Relaxed surfaces of Sn5S6 (C2/m)

Miller indices refer to the conventional cell with roughly a = 7.0 Å, b = 12.0 Å, c = 7.0 Å, beta = 108.4°. A slab's termination, or an adsorbate's site, needn't be the most stable one. Unless it was free, the lattice is the bulk crystal's, which may come from another functional.

A (110) slab with S2Sn2 beyond the crystal's formula (26 S and 22 Sn atoms), relaxed in r2SCAN+rVV10:
48
Lattice="6.8458 0 0 -2.2054 13.6185 0 0 0 27.6417" pbc="T T F"
Sn 6.475 1.413 7.153
S 1.789 2.783 7.67
S -1.655 12.904 8.34
Sn 2.926 0.586 8.6
S -0.23 5.532 8.603
Sn 1.961 7.028 8.801
S 5.594 2.039 9.496
S 4.386 8.914 9.464
Sn -0.253 10.284 9.477
Sn 0.863 3.639 9.882
S 2.961 5.143 10.428
S 2.288 12.2 10.633
Sn 5.565 6.722 10.703
Sn 4.478 13.544 10.716
S 1.982 1.397 10.89
S 0.966 8.291 10.877
Sn 3.404 9.897 11.64
S -1.122 11.483 11.644
Sn 4.541 3.073 12.063
S -0.034 4.321 12.135
Sn 2.243 6.153 12.922
Sn 1.228 13.081 12.851
S 5.876 0.785 13.036
S 4.484 7.687 13.412
S 3.647 4.279 14.23
S 2.254 11.181 14.606
Sn 5.887 5.813 14.72
Sn 4.697 12.504 14.79
S 1.318 7.645 15.507
Sn 3.59 8.893 15.578
S 2.406 0.483 15.997
Sn 4.727 2.069 16.002
S 0.319 3.676 16.764
S -0.698 10.569 16.752
Sn 2.566 5.244 16.939
Sn 1.447 12.041 16.926
S 3.637 13.385 17.008
S 5.169 6.823 17.214
Sn 0.421 8.328 17.759
S 2.536 9.927 18.146
Sn 1.537 1.683 18.164
S 3.744 3.052 18.178
Sn -0.677 4.938 18.841
S 1.514 6.434 19.039
Sn -1.642 11.381 19.042
S 0.734 12.681 19.302
S -0.505 9.183 19.972
Sn 1.656 10.553 20.488

A (132) slab (30 S and 25 Sn atoms), relaxed in r2SCAN+rVV10 with the first 19 atoms held:
55
Lattice="10.4664 0 0 2.2511 11.72 0 0 0 26.0437" pbc="T T F"
S 2.964 5.582 11.349
S 3.778 9.419 11.286
S 2.26 1.492 11.498
Sn 5.264 7.048 11.915
Sn 5.979 10.992 11.95
S 6.733 4.829 12.367
S 6.029 0.738 12.515
S 7.465 8.621 12.578
Sn 8.233 2.424 13.031
Sn 8.992 6.32 13.022
Sn 9.752 10.217 13.013
S 9.705 0.182 13.528
S 10.52 4.019 13.465
S 11.252 7.812 13.676
Sn 1.539 1.648 14.094
Sn 2.254 5.593 14.128
S 5.259 11.149 14.546
S 4.555 7.058 14.694
S 3.74 3.222 14.757
S 7.393 0.957 7.477
Sn 10.984 10.575 7.556
S 2.261 7.658 8.31
S 2.837 11.58 8.396
Sn 4.276 9.328 8.634
Sn 3.6 5.463 8.773
Sn 3.177 1.657 8.966
S 5.77 6.725 9.295
S 6.761 11.197 9.408
Sn 7.323 4.651 9.729
Sn 6.676 0.846 9.787
S 5.276 2.948 9.79
S 10.416 10.329 10.153
S 8.942 2.161 10.544
S 9.742 6.17 10.499
Sn 11.189 3.996 10.833
Sn 11.878 7.821 10.752
Sn 12.682 11.696 10.854
Sn 5.303 0.945 15.19
Sn 6.795 8.644 15.211
Sn 6.107 4.819 15.292
S 8.243 6.47 15.545
S 9.043 10.479 15.5
S 7.569 2.311 15.89
Sn 9.058 0.075 16.257
Sn 10.662 7.989 16.315
S 2.243 9.693 16.254
S 0.757 1.444 16.636
S 1.749 5.916 16.748
Sn 4.341 10.984 17.078
Sn 3.919 7.177 17.271
Sn 3.242 3.313 17.41
S 4.682 1.061 17.648
S 5.257 4.982 17.733
Sn 7.001 2.066 18.487
S 10.592 11.684 18.566

A (130) slab (36 S and 30 Sn atoms), relaxed in r2SCAN+rVV10:
66
Lattice="6.898 0 0 3.2831 11.4737 0 0 0 34.5944" pbc="T T F"
Sn 6.946 6.79 7.51
S 3.574 10.939 7.5
S 3.897 0.865 7.952
S 4.781 5.505 7.985
Sn 2.23 3.478 8.758
Sn 5.552 10.818 8.785
Sn 3.579 7.52 9.039
S 6.326 8.568 9.235
Sn 5.72 0.007 9.501
S 8.203 5.827 9.632
S 6.897 2.322 9.821
Sn 5.588 4.651 10.507
S 3.271 3.387 11.151
S 5.378 11.128 11.232
S 4.247 6.883 11.477
Sn 3.187 9.642 12.073
Sn 1.077 1.91 12.205
Sn 2.143 5.602 12.262
S 6.805 4.384 12.987
S 5.879 0.453 13.149
S 7.899 7.862 13.102
Sn 6.794 10.561 13.922
Sn 5.639 6.643 13.975
S 4.361 9.143 14.458
S 3.22 5.235 14.605
S 2.373 1.338 14.85
Sn 7.969 3.822 15.601
Sn 9.052 7.677 15.551
Sn 3.296 11.454 15.559
S 7.793 10.148 16.307
S 6.768 6.175 16.366
S 5.767 2.382 16.562
Sn 3.451 1.006 17.239
Sn 4.541 4.848 17.356
S 2.226 3.471 18.032
S 4.507 11.153 18.228
S 3.482 7.179 18.287
Sn 6.921 2.032 18.993
Sn 7.98 5.873 19.035
Sn 9.122 9.65 19.044
S 5.619 4.516 19.744
S 4.772 0.619 19.989
S 6.914 8.184 20.136
Sn 5.636 10.685 20.619
Sn 4.481 6.767 20.672
S 2.113 5.401 21.446
S 3.376 9.466 21.492
S 1.187 1.47 21.607
Sn 5.849 0.252 22.332
Sn 6.915 3.943 22.389
Sn 8.089 7.685 22.521
S 7.029 10.445 23.118
S 4.721 2.467 23.443
S 5.897 6.2 23.363
Sn 2.404 1.203 24.087
S 1.096 3.531 24.774
S 6.688 0.027 24.962
Sn 2.272 5.847 25.094
S 4.949 8.759 25.359
Sn 7.696 9.807 25.556
Sn 5.762 2.376 25.837
Sn 5.723 6.509 25.81
S 3.211 0.349 26.61
S 4.096 4.989 26.642
S 7.702 6.388 27.094
Sn 4.329 10.537 27.085

A (11-2) slab (36 S and 30 Sn atoms), relaxed in r2SCAN+rVV10:
66
Lattice="6.8458 0 0 -0.9691 11.9906 0 0 0 33.2627" pbc="T T F"
S 6.019 6.001 7.331
Sn 0.311 3.462 7.459
S 1.115 0.671 7.962
Sn 1.321 10.421 8.074
Sn 3.691 5.168 8.213
S 2.361 7.52 8.434
S 4.989 2.532 8.582
Sn 5.738 0.013 8.816
S 6.066 9.146 9.315
Sn 0.18 6.694 9.487
S 1.174 4.305 9.825
S 4.755 5.662 10.615
S 2.158 10.738 10.576
Sn 3.416 8.312 10.657
Sn 5.761 3.213 11.019
S 6.648 0.267 11.397
Sn -0.001 9.908 11.733
S 1.097 7.51 11.894
Sn 2.367 4.811 12.322
S 3.449 2.474 12.418
Sn 3.547 11.656 12.882
S 4.68 9.215 13.191
S 0.141 3.853 13.654
Sn 1.209 1.375 13.857
S 1.066 10.499 14.111
Sn 2.307 8.144 14.523
S 3.455 5.483 14.768
Sn 4.61 3.003 14.955
S 5.799 0.415 15.301
Sn 5.793 9.841 15.564
S 0.081 7.378 15.819
Sn 1.174 4.703 16.042
S 2.286 2.179 16.339
S 3.543 8.84 16.924
Sn 4.655 6.316 17.221
S 5.747 3.641 17.444
Sn 0.036 1.179 17.698
S 0.029 10.605 17.962
Sn 1.219 8.017 18.307
S 2.374 5.536 18.494
Sn 3.522 2.876 18.74
S 4.762 0.521 19.152
Sn 4.62 9.644 19.405
S 5.687 7.166 19.609
S 1.148 1.805 20.071
Sn 1.312 11.354 20.381
S 2.38 8.546 20.845
Sn 3.461 6.208 20.94
S 4.731 3.51 21.369
Sn 5.829 1.112 21.53
S -0.82 10.753 21.866
Sn 0.068 7.806 22.244
Sn 2.413 2.707 22.606
S 1.074 5.358 22.648
S 3.67 0.282 22.687
S 4.655 6.714 23.438
Sn 5.648 4.326 23.776
S 6.609 1.873 23.947
Sn 0.09 11.006 24.447
S 0.839 8.487 24.681
S 3.468 3.499 24.829
Sn 2.138 5.851 25.05
Sn 4.507 0.599 25.189
S 4.714 10.349 25.301
Sn 5.518 7.557 25.803
S -0.191 5.019 25.931

A (021) slab (18 S and 15 Sn atoms), relaxed in r2SCAN+rVV10 with the first 11 atoms held:
33
Lattice="6.9123 0 0 1.272 8.8166 0 0 0 26.9867" pbc="T T F"
Sn 4.728 4.856 11.526
S 3.614 2.33 11.975
Sn 3.636 8.583 12.279
S 2.551 6.146 12.691
Sn 1.272 3.547 12.975
S 0.158 1.086 13.353
S 5.842 4.665 14.084
Sn 4.728 2.204 14.462
S 4.721 8.421 14.746
Sn 3.636 5.984 15.157
S 2.386 3.421 15.461
Sn 0.002 0.013 7.323
S 7.169 6.487 7.613
Sn 5.703 3.665 7.928
S 4.829 1.194 8.322
Sn 4.765 7.393 8.454
S 3.715 4.93 9.04
S 2.333 8.672 9.718
Sn 1.269 6.153 10.032
S 6.863 3.561 10.245
Sn 5.823 1.094 10.799
S 5.793 7.363 10.914
Sn 1.327 0.878 15.959
S 1.486 7.148 16.354
Sn 7.062 4.589 16.686
S 6.133 2.133 17.134
Sn 5.944 8.246 17.413
S 4.951 5.829 17.486
S 2.475 0.786 18.226
S 1.185 4.516 18.883
Sn 2.318 6.818 18.923
Sn 0.35 1.769 19.487
S 7.142 8.249 19.622

A (24-1) slab (36 S and 30 Sn atoms), relaxed in r2SCAN+rVV10 with the first 33 atoms held:
66
Lattice="10.4664 0 0 3.6566 11.4605 0 0 0 30.4538" pbc="T T F"
S 12.658 7.554 12.025
Sn 2.234 1.327 12.173
S 5.96 6.352 12.425
S 9.636 5.217 12.639
Sn 13.363 10.242 12.89
S 2.939 4.015 13.039
Sn 6.67 8.991 13.298
S 6.726 2.72 13.467
Sn 10.398 7.713 13.646
S 10.413 1.245 13.824
Sn 3.66 6.435 13.994
S 7.39 11.41 14.253
Sn 7.433 5.184 14.401
S 11.159 10.209 14.653
S 4.369 9.073 14.867
Sn 4.439 2.638 15.119
S 8.138 7.872 15.267
Sn 8.212 1.386 15.526
S 11.925 6.577 15.695
Sn 1.474 0.109 15.874
S 5.146 5.101 16.053
Sn 8.859 10.291 16.222
S 8.933 3.806 16.481
Sn 12.632 9.04 16.629
S 2.235 2.604 16.881
S 5.911 1.469 17.095
Sn 9.638 6.494 17.347
S 9.68 0.268 17.495
Sn 2.945 5.243 17.754
S 6.658 10.433 17.924
Sn 6.673 3.965 18.102
S 10.345 8.957 18.281
Sn 10.401 2.687 18.45
S 9.357 0.506 7.456
Sn 7.086 1.185 8.657
Sn 3.228 2.465 8.682
S 3.909 4.793 9.549
Sn 10.328 0.239 9.575
S 7.361 3.561 9.863
S 0.855 2.475 10.065
S 4.483 1.435 10.667
S 8.18 0.156 10.799
Sn 8.216 6.539 10.813
S 5.1 10.408 10.898
Sn 12.137 5.241 11.001
Sn 5.27 3.765 11.415
Sn 8.875 2.672 11.836
S 8.958 8.783 11.831
S 7.416 6.347 18.851
Sn 3.744 1.477 18.962
S 3.66 7.911 18.957
S 4.547 4.181 19.539
S 10.993 5.56 19.508
Sn 4.492 10.421 19.683
S 8.071 2.933 19.907
Sn 8.18 9.231 20.054
Sn 11.795 7.931 20.362
S 5.324 0.047 20.786
Sn 8.649 5.261 20.895
Sn 5.05 6.703 20.91
S 12.523 10.281 21.229
S 5.625 9.291 21.751
S 9.825 8.151 21.952
S 2.735 6.855 22.183
Sn 10.333 10.59 22.677
Sn 3.442 9.173 23.147

A (31-2) slab (36 S and 30 Sn atoms), relaxed in r2SCAN+rVV10 with the first 22 atoms held:
66
Lattice="8.9078 0 0 2.3592 14.1167 0 0 0 26.6165" pbc="T T F"
S 1.755 2.902 11.391
Sn 1.789 0.178 11.534
S 4.312 11.398 11.769
Sn 4.307 8.702 11.897
S 4.444 5.846 12.12
Sn 4.414 3.052 12.246
S 4.384 0.258 12.371
Sn 6.879 11.519 12.594
S 6.874 8.823 12.722
Sn 7.038 5.926 12.957
S 7.073 3.202 13.1
S 9.595 11.486 13.516
Sn 9.629 8.763 13.659
S 9.793 5.866 13.894
Sn 0.88 3.17 14.022
S 1.017 0.314 14.245
Sn 3.346 11.637 14.371
S 3.316 8.843 14.497
Sn 3.453 5.986 14.72
S 3.448 3.29 14.847
Sn 3.612 0.394 15.082
S 6.005 11.787 15.226
Sn 8.416 11.388 7.365
S 8.443 14.062 7.484
Sn 8.579 5.632 7.71
S 8.609 8.396 7.745
Sn 8.696 0.003 7.922
S 8.824 2.818 8.101
S 1.966 11.303 8.122
Sn 2.219 8.432 8.3
S 2.046 5.708 8.527
Sn 2.418 3.056 8.681
S 2.64 0.032 9.165
S 5.285 8.458 9.387
Sn 5.112 5.855 9.477
S 5.451 2.698 9.748
Sn 5.093 0.139 9.768
S 7.798 11.302 10.002
Sn 7.748 8.58 10.136
S 7.697 5.844 10.263
S 8.155 0.174 10.544
Sn 7.936 2.824 10.524
Sn 10.444 11.419 10.721
S 1.463 8.7 10.887
S 6.297 5.989 15.729
Sn 6.224 3.27 15.896
S 6.153 0.398 16.072
Sn 8.732 11.865 16.092
S 8.97 8.845 16.354
Sn 8.92 6.109 16.481
S 8.87 3.387 16.615
Sn 0.308 0.433 16.849
S 2.309 11.991 16.868
Sn 2.647 8.834 17.14
S 2.475 6.23 17.229
S 2.761 0.541 17.451
Sn 5.342 11.633 17.935
S 5.714 8.981 18.089
Sn 5.541 6.257 18.317
S 5.794 3.385 18.494
S 7.843 11.871 18.516
Sn 5.613 0.569 18.695
S 8.059 6.293 18.871
Sn 8.089 9.056 18.907
S 8.225 0.627 19.133
Sn 8.251 3.301 19.251

A (11-1) slab (18 S and 15 Sn atoms), relaxed in r2SCAN+rVV10 with the first 13 atoms held:
33
Lattice="6.8458 0 0 2.387 7.7116 0 0 0 29.4617" pbc="T T F"
Sn 5.715 0.363 12.203
Sn 6.92 4.215 12.197
S 4.589 2.677 13.016
S 5.881 6.796 13.05
Sn 2.367 1.399 13.864
Sn 3.549 5.259 13.87
S 1.32 3.931 14.713
S 2.446 7.618 14.68
Sn 6.979 6.316 15.564
S 3.406 0.989 16.416
S 4.667 5.014 16.449
Sn 2.359 3.521 17.265
Sn 3.564 7.373 17.259
Sn 4.822 5.227 7.551
S 2.779 3.645 8.09
S 3.397 7.27 8.079
Sn 8.261 5.836 8.698
Sn 6.865 2.01 8.773
S 4.679 0.936 9.756
S 5.571 4.527 9.937
Sn 3.531 3.108 10.495
S 1.292 1.916 11.148
S 2.256 5.413 11.219
S 8.058 5.873 18.167
S 7.023 2.235 18.288
Sn 4.619 0.612 19.011
Sn 5.84 4.651 18.994
S 3.702 3.228 19.631
S 4.853 6.946 19.645
Sn 1.008 1.892 20.779
S 5.636 0.624 21.405
S 6.692 4.192 21.359
Sn 4.578 2.872 22.083
